Relaxed crystal structures

K2PdPb4 (I4/mcm), relaxed in r2SCAN+rVV10:
{"group": "I4/mcm", "cell": {"a": 13.138, "c": 5.886}, "sites": [["Pd", "4a", 0, 0, 0.25], ["Pb", "16k", 0.071, 0.1717, 0], ["K", "8h", 0.1497, 0.6497, 0]]}

Cs2PdPb4 (I4/mcm), relaxed in r2SCAN+rVV10:
{"group": "I4/mcm", "cell": {"a": 14.098, "c": 5.938}, "sites": [["Pd", "4a", 0, 0, 0.25], ["Pb", "16k", 0.0652, 0.1588, 0], ["Cs", "8h", 0.1503, 0.6503, 0]]}

Cs2PdPb5 (Cmcm), relaxed in r2SCAN+rVV10:
{"group": "Cmcm", "cell": {"a": 17.167, "b": 12.868, "c": 5.991}, "sites": [["Pd", "4a", 0, 0, 0], ["Pb", "4c", 0, 0.204, 0.25], ["Pb", "8g", 0.148, 0.0644, 0.25], ["Pb", "8g", 0.091, 0.8306, 0.25], ["Cs", "8g", 0.1836, 0.3638, 0.25]]}

Cs4PdPb4Te (C2/m), relaxed in r2SCAN+rVV10:
{"group": "I2/m", "cell": {"a": 26.628, "b": 6.011, "c": 10.596, "beta": 97.63}, "sites": [["Pd", "4g", 0, 0.2631, 0], ["Pb", "4i", 0.0792, 0, 0.1167], ["Pb", "4i", 0.9597, 0, 0.1904], ["Pb", "4i", 0.521, 0, 0.7397], ["Pb", "4i", 0.585, 0, 0.434], ["Cs", "4i", 0.0748, 0, 0.4719], ["Cs", "4i", 0.1906, 0, 0.9163], ["Cs", "4i", 0.6808, 0, 0.7501], ["Cs", "4i", 0.3337, 0, 0.8325], ["Te", "4i", 0.2213, 0, 0.5178]]}

Cs3PdPb5Te (P21/m), no spin, relaxed in r2SCAN+rVV10:
{"group": "P2_1/m", "cell": {"a": 15.457, "b": 5.802, "c": 9.989, "beta": 114}, "sites": [["Pd", "2a", 0, 0, 0], ["Pb", "2e", 0.1773, 0.25, 0.2074], ["Pb", "2e", 0.1112, 0.25, 0.851], ["Pb", "2e", 0.9998, 0.25, 0.2822], ["Pb", "2e", 0.8944, 0.25, 0.7139], ["Pb", "2e", 0.8231, 0.25, 0.9717], ["Cs", "2e", 0.4056, 0.25, 0.0809], ["Cs", "2e", 0.7444, 0.25, 0.2986], ["Cs", "2e", 0.6142, 0.25, 0.5656], ["Te", "2e", 0.4265, 0.25, 0.7142]]}

Cs5Pd2Pb8 (Cmmm), relaxed in r2SCAN+rVV10:
{"group": "Cmmm", "cell": {"a": 17.35, "b": 11.535, "c": 6.176}, "sites": [["Pd", "4k", 0, 0, 0.2717], ["Pb", "4g", 0.1249, 0, 0], ["Pb", "4i", 0, 0.2164, 0], ["Pb", "8q", 0.0885, 0.1747, 0.5], ["Cs", "4e", 0.25, 0.25, 0], ["Cs", "2c", 0.5, 0, 0.5], ["Cs", "4h", 0.2733, 0, 0.5]]}

Rb2PdPb5 (Cmcm), relaxed in r2SCAN+rVV10:
{"group": "Cmcm", "cell": {"a": 16.636, "b": 12.678, "c": 5.992}, "sites": [["Pd", "4a", 0, 0, 0], ["Pb", "4c", 0, 0.2067, 0.25], ["Pb", "8g", 0.1533, 0.0645, 0.25], ["Pb", "8g", 0.0933, 0.8274, 0.25], ["Rb", "8g", 0.1842, 0.3596, 0.25]]}

Cs2PdPb5 (I4/mcm), relaxed in r2SCAN+rVV10:
{"group": "I4/mcm", "cell": {"a": 14.983, "c": 5.766}, "sites": [["Pd", "4a", 0, 0, 0.25], ["Pb", "16k", 0.0604, 0.1524, 0], ["Pb", "4b", 0, 0.5, 0.25], ["Cs", "8h", 0.1706, 0.6706, 0]]}

Cs3PdPb5Te (P21/m), relaxed in r2SCAN+rVV10:
{"group": "P2_1/m", "cell": {"a": 9.986, "b": 5.802, "c": 14.589, "beta": 104.68}, "sites": [["Pd", "2a", 0, 0, 0], ["Pb", "2e", 0.1472, 0.25, 0.1775], ["Pb", "2e", 0.8189, 0.25, 0.1055], ["Pb", "2e", 0.7407, 0.25, 0.8885], ["Pb", "2e", 0.0311, 0.25, 0.8225], ["Pb", "2e", 0.2818, 0.25, 0.0008], ["Cs", "2e", 0.5532, 0.25, 0.2556], ["Cs", "2e", 0.9505, 0.25, 0.3863], ["Cs", "2e", 0.6755, 0.25, 0.5944], ["Te", "2e", 0.288, 0.25, 0.5735]]}

Cs5Pd2Pb10 (Amm2), no spin, relaxed in r2SCAN+rVV10:
{"group": "Amm2", "cell": {"a": 6.017, "b": 18.008, "c": 12.216}, "sites": [["Pd", "4c", 0.2518, 0, 0], ["Pb", "2a", 0, 0, 0.2163], ["Pb", "4d", 0, 0.1383, 0.0592], ["Pb", "4d", 0, 0.086, 0.8155], ["Pb", "2b", 0.5, 0, 0.7719], ["Pb", "4e", 0.5, 0.1377, 0.9303], ["Pb", "4e", 0.5, 0.086, 0.1806], ["Cs", "4d", 0, 0.2029, 0.3506], ["Cs", "4e", 0.5, 0.1977, 0.6296], ["Cs", "2a", 0, 0, 0.5309]]}

Cs3Pd2Pb10 (Amm2), relaxed in r2SCAN+rVV10:
{"group": "Amm2", "cell": {"a": 5.882, "b": 18.768, "c": 11.927}, "sites": [["Pd", "4c", 0.2519, 0, 0], ["Pb", "2a", 0, 0, 0.2206], ["Pb", "4d", 0, 0.1347, 0.0652], ["Pb", "4d", 0, 0.084, 0.8177], ["Pb", "2b", 0.5, 0, 0.7737], ["Pb", "4e", 0.5, 0.1369, 0.9303], ["Pb", "4e", 0.5, 0.085, 0.1843], ["Cs", "4d", 0, 0.2112, 0.354], ["Cs", "2a", 0, 0, 0.532]]}
